Relaxed structures from a DFT study of N on O's site in amorphous In-Ga-Zn oxide (In:Ga:Zn = 1:2:1)

They can include metastable forms and reference structures, such as a clean host or a free molecule. Learned potentials proposed many of the starting structures, and made any amorphous part.

A periodic cell (Ga36In18O99Zn18), relaxed in r2SCAN:
171
Lattice="12.9681 0 0 0 12.9681 0 0 0 12.9681" pbc="T T T"
O 12.884 1.475 0.133
Ga 5.851 10.804 0.128
In 8.379 12.785 0.086
Ga 1.219 6.352 0.225
O 2.65 7.7 0.232
Ga 11.471 8.42 0.16
O 11.644 10.287 0.323
O 12.696 5.018 0.399
O 5.266 5.294 0.506
Zn 2.601 3.584 0.635
O 6.85 9.261 0.67
O 9.759 8.193 0.831
Ga 8.635 9.708 0.804
O 0.016 7.714 0.939
O 4.603 11.96 1.034
In 11.029 1.38 1.052
O 3.342 1.829 1.103
Ga 1.457 1.17 1.214
Ga 9.217 6.433 1.187
O 1.75 10.264 1.183
O 7.692 3.681 1.253
O 2.34 5.328 1.272
Zn 3.846 6.533 1.305
O 7.114 11.779 1.307
O 9.051 1.07 1.686
Ga 6.548 5.057 1.804
O 7.527 6.6 1.822
Ga 12.754 4.148 2.012
Ga 0.892 8.931 2.036
Ga 11.249 10.942 2.045
O 1.159 2.865 2.099
Zn 6.364 8.159 2.212
O 10.401 5.695 2.34
O 9.435 10.585 2.265
In 2.877 11.616 2.323
O 6.231 1.475 2.446
Ga 7.878 2.233 2.447
O 11.375 2.94 2.401
Ga 5.876 12.612 2.44
O 11.595 12.663 2.44
O 1.261 12.907 2.595
O 4.595 7.626 2.675
Zn 4.336 1.915 2.779
O 12.314 9.704 2.953
O 4.163 0.04 3.417
O 1.734 7.999 3.362
O 6.253 4.765 3.57
O 0.342 4.882 3.65
O 3.677 3.419 3.745
Ga 12.798 0.223 3.844
O 3.567 10.312 3.842
Ga 3.493 8.465 3.903
O 7.263 8.746 3.856
O 6.422 11.624 3.914
Ga 10.587 2.708 4.042
O 8.732 2.896 3.964
In 8.223 10.635 3.995
In 1.691 3.323 4.146
Ga 10.563 5.903 4.105
Zn 0.713 6.663 4.25
Ga 11.62 9.06 4.528
O 11.747 7.222 4.621
O 11.198 1.092 4.687
O 1.006 1.475 4.736
Ga 4.873 4.323 4.752
O 10.973 4.275 4.982
O 9.966 9.649 4.961
In 4.675 11.732 5.033
O 9.046 6.319 5.147
Ga 7.532 7.551 5.147
In 7.769 4.322 5.217
O 0.321 12.05 5.358
O 6.048 3.154 5.596
O 3.692 7.882 5.609
O 8.595 11.686 5.81
Zn 10.186 12.861 5.753
O 6.684 6.119 5.935
Ga 1.588 0.348 6.026
O 12.74 9.353 5.994
O 4.002 5.103 6.207
O 0.778 6.335 6.224
O 1.453 3.661 6.265
In 12.514 4.493 6.404
O 3.169 12.49 6.408
O 5.7 0.373 6.664
O 8.01 8.506 6.698
Zn 2.581 6.809 6.832
Ga 9.467 10.036 6.759
Ga 12.74 11.013 6.782
O 5.173 10.561 6.869
O 8.748 3.973 7.052
In 12.414 7.638 7.137
Zn 3.981 9.064 7.119
O 10.96 11.427 7.111
Ga 5.36 5.923 7.222
O 9.438 0.883 7.279
In 9.259 6.697 7.326
In 5.495 2.482 7.425
O 11.722 2.859 7.549
Ga 9.87 2.614 7.604
O 11.276 5.834 7.577
In 7.587 12.814 7.565
O 0.88 0.627 7.723
O 10.446 8.521 7.657
Ga 2.471 3.953 7.763
Zn 6.704 9.55 7.76
Ga 4.602 12.211 7.765
O 5.324 7.581 8.04
O 2.369 8.548 7.971
O 8.381 10.762 8.226
O 3.614 2.568 8.286
O 5.894 4.535 8.279
O 0.726 10.956 8.404
O 2.725 5.648 8.474
Ga 0.03 2.016 8.674
O 7.008 1.977 8.77
Zn 10.178 12.101 8.758
O 6.036 12.281 9.04
Ga 1.762 12.431 8.96
O 1.155 3.426 9.089
In 7.685 4.042 9.137
O 12.816 8.189 9.14
O 3.434 11.661 9.108
Zn 10.683 4.827 9.232
O 8.924 5.857 9.216
Ga 1.372 9.363 9.221
O 9.645 3.107 9.429
O 6.177 9.555 9.677
In 10.731 8.786 9.762
Ga 5.556 7.835 9.878
O 8.829 12.918 9.89
O 10.632 10.795 10.141
O 1.763 0.796 10.2
O 12.087 1.424 10.184
Ga 3.033 5.954 10.255
Zn 4.941 11.037 10.319
In 3.229 2.453 10.392
O 8.781 8.548 10.393
In 8.09 10.553 10.42
In 6.61 0.789 10.49
Zn 12.811 6.768 10.509
O 11.945 4.985 10.61
O 3.841 7.592 10.561
In 10.031 1.521 10.796
O 4.105 4.578 10.858
O 6.459 6.655 10.931
Zn 0.619 4.045 10.972
Zn 8.442 6.758 11.015
O 1.767 9.644 10.996
O 4.706 1.241 11.211
O 7.133 4.044 11.236
O 1.448 6.022 11.27
O 11.482 7.798 11.444
O 12.842 11.884 11.406
Ga 0.448 0.679 11.515
O 6.635 11.745 11.591
Ga 5.675 5.127 11.658
Ga 11.095 11.398 11.832
O 7.943 1.565 11.936
O 1.892 3.008 11.872
Ga 3.175 8.789 11.865
O 4.484 10.069 11.976
O 10.432 0.093 12.387
O 10.155 2.982 12.432
Zn 11.037 4.763 12.364
O 9.102 10.803 12.358
Zn 1.267 11.033 12.43
Ga 8.322 3.398 12.504
O 9.233 5.616 12.473
Zn 3.9 0.438 12.744
O 2.019 12.851 12.811

A periodic cell (Ga36In18NO98Zn18, charge -1), relaxed in r2SCAN:
171
Lattice="12.9681 0 0 0 12.9681 0 0 0 12.9681" pbc="T T T"
In 8.546 12.826 0.003
O 0.09 1.536 0.088
Ga 5.831 10.719 0.09
Ga 1.213 6.312 0.241
Ga 11.442 8.452 0.171
O 2.705 7.549 0.252
O 2.232 12.599 0.313
O 12.732 4.978 0.447
O 11.661 10.297 0.435
O 5.203 5.227 0.526
Zn 2.594 3.568 0.688
O 6.872 9.267 0.676
O 9.702 8.287 0.822
Ga 8.652 9.858 0.78
In 11.133 1.487 0.93
O 0.009 7.683 0.882
O 3.347 1.845 1.115
O 7.235 11.781 1.114
O 4.726 11.863 1.082
O 7.673 3.652 1.162
Ga 9.212 6.535 1.213
Ga 1.479 1.082 1.317
O 2.272 5.276 1.385
Zn 3.812 6.465 1.43
O 1.795 10.13 1.43
O 9.133 1.159 1.548
Ga 6.557 5.03 1.749
O 7.495 6.586 1.812
O 11.783 12.763 2.025
Ga 12.85 4.173 2.094
Ga 0.796 8.816 2.13
O 1.108 2.748 2.225
O 11.305 3.129 2.242
Zn 6.387 8.17 2.234
O 6.304 1.454 2.344
O 9.448 10.675 2.302
Ga 11.295 11.021 2.282
Ga 6.038 12.573 2.327
Ga 7.936 2.241 2.372
O 10.455 5.902 2.362
In 2.925 11.612 2.379
Zn 4.426 1.912 2.724
O 4.622 7.578 2.78
O 1.323 12.916 2.805
O 12.205 9.474 2.93
O 4.306 0.043 3.349
O 1.767 7.875 3.37
O 6.203 4.723 3.508
Ga 12.653 0.136 3.759
O 8.74 2.998 3.846
O 3.633 3.277 3.8
O 0.419 4.791 3.803
O 7.283 8.786 3.842
Ga 10.607 2.835 3.927
Ga 3.477 8.474 3.9
O 6.701 11.784 3.881
O 3.634 10.345 3.972
Ga 10.64 6.104 4.125
In 8.381 10.611 4.14
In 1.648 3.031 4.249
O 11.221 1.215 4.443
Zn 0.685 6.664 4.359
O 11.623 11.525 4.359
Ga 4.821 4.294 4.684
Ga 11.651 9.524 4.711
O 11.813 7.343 4.81
O 10.961 4.375 4.945
O 0.874 1.23 4.99
In 7.738 4.337 5.105
O 9.059 6.375 5.092
O 9.845 9.368 5.115
In 5.052 12.168 5.073
Ga 7.617 7.632 5.174
O 6.012 3.186 5.584
Zn 10.564 12.752 5.737
O 3.319 8.301 5.765
O 1.516 11.485 5.874
O 4.084 5.326 6.031
O 6.811 6.136 5.967
Zn 2.946 10.203 5.971
O 8.772 11.502 6.149
Ga 1.908 0.314 6.159
O 1.558 3.63 6.299
In 12.613 4.507 6.287
O 0.843 6.368 6.332
O 12.652 9.445 6.264
O 3.703 0.205 6.437
O 9.404 1.204 6.627
O 6.141 0.371 6.682
Zn 2.741 6.721 6.689
O 7.588 8.732 6.684
O 4.856 10.698 6.712
Ga 9.176 9.722 6.882
O 8.793 4.105 6.958
In 12.28 7.597 7.129
Ga 0.181 11.035 7.105
Ga 5.469 5.823 7.194
In 9.31 6.214 7.254
O 11.619 12.04 7.263
In 5.523 2.386 7.389
Ga 10 2.703 7.378
O 11.854 2.809 7.387
Zn 5.829 9.164 7.416
In 8.053 0.006 7.622
O 11.372 5.648 7.625
O 10.189 8.122 7.63
Ga 4.994 12.253 7.789
O 1.237 0.683 7.868
Ga 2.452 3.92 7.868
O 5.208 7.393 8.068
O 5.964 4.425 8.217
O 3.706 2.641 8.373
O 2.724 5.676 8.42
Ga 0.104 1.986 8.537
O 9.21 10.347 8.657
N 1.182 10.835 8.677
O 7.009 1.93 8.834
Zn 10.664 11.749 8.861
O 6.613 12.072 8.928
O 1.177 3.386 9.145
Ga 2.008 12.423 9.143
O 9.717 3.067 9.232
In 7.711 3.951 9.172
O 12.634 8.201 9.166
O 3.876 12.135 9.23
Zn 10.731 4.779 9.32
O 8.922 5.759 9.312
O 5.902 9.506 9.488
O 9.292 12.961 9.47
In 10.377 8.665 9.735
Ga 5.412 7.773 9.879
Ga 0.337 9.866 9.969
O 12.213 1.465 10.108
Ga 2.949 5.974 10.229
In 7.756 10.418 10.214
O 11.43 10.451 10.259
Zn 4.744 10.886 10.38
O 1.988 0.69 10.509
In 6.524 0.663 10.463
In 3.287 2.46 10.458
O 3.644 7.674 10.461
In 10.126 1.521 10.622
Zn 12.718 6.823 10.555
O 8.523 8.501 10.61
O 11.941 4.976 10.705
O 4.083 4.624 10.794
Zn 0.614 4.049 11.006
O 6.329 6.655 10.98
Zn 8.334 6.66 11.096
O 7.116 4.05 11.246
O 1.389 6.043 11.261
Ga 0.406 0.749 11.44
O 4.788 1.302 11.355
O 11.302 7.758 11.469
O 1.357 9.487 11.461
O 6.445 11.6 11.466
O 12.947 11.945 11.603
O 8.017 1.481 11.726
Ga 5.614 5.097 11.679
O 1.968 3.119 11.888
Ga 2.986 8.732 11.902
Ga 11.174 11.357 11.933
O 4.349 9.965 12.022
O 10.543 0.145 12.237
O 9.162 10.852 12.195
O 10.171 2.985 12.287
Ga 8.343 3.344 12.44
Zn 11.034 4.811 12.463
O 9.216 5.606 12.547
Zn 3.929 0.4 12.805
Zn 1.17 11.016 12.798

A periodic cell (Ga36In18NO98Zn18, charge -1), relaxed in HSE06:
171
Lattice="12.9681 0 0 0 12.9681 0 0 0 12.9681" pbc="T T T"
In 8.56 12.82 0.012
O 0.089 1.527 0.09
Ga 5.833 10.715 0.087
Ga 1.206 6.315 0.242
O 2.699 7.549 0.233
Ga 11.437 8.466 0.176
O 2.237 12.604 0.31
O 11.651 10.307 0.448
O 12.722 4.986 0.457
O 5.228 5.242 0.511
Zn 2.58 3.557 0.67
O 6.877 9.283 0.703
O 9.708 8.305 0.846
Ga 8.655 9.87 0.796
In 11.136 1.484 0.93
O 0.004 7.694 0.877
O 3.35 1.844 1.122
O 7.229 11.798 1.1
O 4.729 11.854 1.085
O 7.658 3.631 1.151
Ga 9.209 6.556 1.233
Ga 1.482 1.074 1.318
O 2.277 5.272 1.358
Zn 3.817 6.464 1.398
O 1.781 10.135 1.434
O 9.13 1.184 1.526
Ga 6.564 5.022 1.744
O 7.494 6.577 1.835
O 11.762 12.775 2.038
Ga 12.86 4.162 2.088
Ga 0.783 8.825 2.132
O 1.115 2.741 2.225
O 11.313 3.122 2.238
Zn 6.386 8.166 2.253
O 9.439 10.689 2.323
Ga 11.287 11.03 2.295
Ga 6.041 12.561 2.329
O 6.313 1.438 2.38
Ga 7.934 2.243 2.383
O 10.422 5.913 2.401
In 2.922 11.601 2.38
Zn 4.422 1.897 2.734
O 4.613 7.566 2.769
O 1.315 12.899 2.791
O 12.2 9.487 2.941
O 4.312 0.019 3.355
O 1.744 7.863 3.357
O 6.197 4.656 3.487
Ga 12.656 0.143 3.757
O 8.749 3.01 3.847
O 3.632 3.244 3.839
O 0.432 4.783 3.787
Ga 10.617 2.847 3.926
Ga 3.454 8.453 3.879
O 7.302 8.78 3.855
O 3.601 10.313 3.937
O 6.707 11.782 3.884
Ga 10.631 6.108 4.153
In 8.377 10.603 4.155
In 1.645 3.04 4.251
Zn 0.664 6.655 4.359
O 11.627 11.538 4.359
O 11.243 1.236 4.453
Ga 4.824 4.281 4.688
Ga 11.649 9.54 4.719
O 11.803 7.346 4.825
O 10.986 4.379 4.949
O 0.909 1.226 4.969
In 7.729 4.326 5.113
O 9.064 6.376 5.148
O 9.85 9.387 5.132
In 5.101 12.241 5.091
Ga 7.617 7.621 5.182
O 6.014 3.189 5.608
O 3.311 8.292 5.743
Zn 10.575 12.768 5.744
O 6.746 6.125 5.868
Zn 2.976 10.214 5.919
O 1.524 11.485 5.886
O 4.072 5.299 6.038
Ga 1.914 0.309 6.156
O 8.746 11.491 6.16
O 1.54 3.637 6.302
In 12.609 4.508 6.311
O 0.829 6.37 6.336
O 12.647 9.449 6.267
O 3.707 0.202 6.439
O 9.39 1.202 6.63
O 6.139 0.399 6.706
Zn 2.735 6.716 6.682
O 7.593 8.708 6.693
O 4.881 10.721 6.681
O 8.805 4.113 6.949
Ga 9.168 9.716 6.891
In 12.286 7.609 7.133
Ga 0.185 11.036 7.104
Ga 5.473 5.823 7.164
In 9.355 6.207 7.274
O 11.619 12.034 7.259
In 5.535 2.417 7.417
Ga 9.988 2.698 7.379
O 11.841 2.81 7.4
Zn 5.827 9.169 7.398
O 11.391 5.653 7.643
In 8.051 12.966 7.62
O 10.199 8.123 7.65
Ga 4.984 12.256 7.786
O 1.238 0.687 7.86
Ga 2.446 3.923 7.865
O 5.215 7.387 8.043
O 6.001 4.449 8.201
O 3.714 2.664 8.382
O 2.715 5.673 8.425
Ga 0.101 1.981 8.534
O 9.202 10.35 8.662
N 1.161 10.85 8.684
O 6.991 1.949 8.862
Zn 10.664 11.751 8.86
O 6.608 12.081 8.924
O 1.165 3.386 9.13
Ga 2.005 12.424 9.136
O 9.706 3.06 9.229
In 7.716 3.958 9.187
O 12.638 8.208 9.164
O 3.868 12.113 9.219
Zn 10.733 4.76 9.33
O 8.927 5.75 9.306
O 9.302 0.015 9.447
O 5.905 9.491 9.471
In 10.385 8.686 9.74
Ga 5.413 7.758 9.852
Ga 0.334 9.868 9.969
O 12.214 1.464 10.107
Ga 2.951 5.968 10.23
In 7.745 10.397 10.203
O 11.428 10.464 10.264
Zn 4.751 10.868 10.37
In 6.515 0.647 10.457
O 1.978 0.694 10.494
In 3.29 2.449 10.455
O 3.655 7.663 10.455
In 10.134 1.516 10.614
Zn 12.711 6.828 10.56
O 8.54 8.514 10.61
O 11.934 4.983 10.716
O 4.091 4.626 10.795
O 6.337 6.647 10.949
Zn 0.62 4.061 10.985
Zn 8.344 6.669 11.099
O 4.78 1.281 11.337
O 7.128 4.048 11.252
O 1.389 6.044 11.257
Ga 0.407 0.746 11.44
O 1.38 9.502 11.443
O 11.316 7.802 11.465
O 6.453 11.573 11.451
O 12.942 11.95 11.613
O 7.993 1.442 11.729
Ga 5.625 5.101 11.668
O 1.971 3.116 11.864
Ga 2.994 8.727 11.889
Ga 11.175 11.362 11.944
O 4.356 9.957 12.018
O 10.541 0.154 12.232
O 9.17 10.862 12.219
O 10.138 2.979 12.266
Ga 8.305 3.26 12.439
Zn 11.013 4.807 12.468
O 9.24 5.667 12.564
Zn 3.939 0.404 12.822
Zn 1.186 11.019 12.79
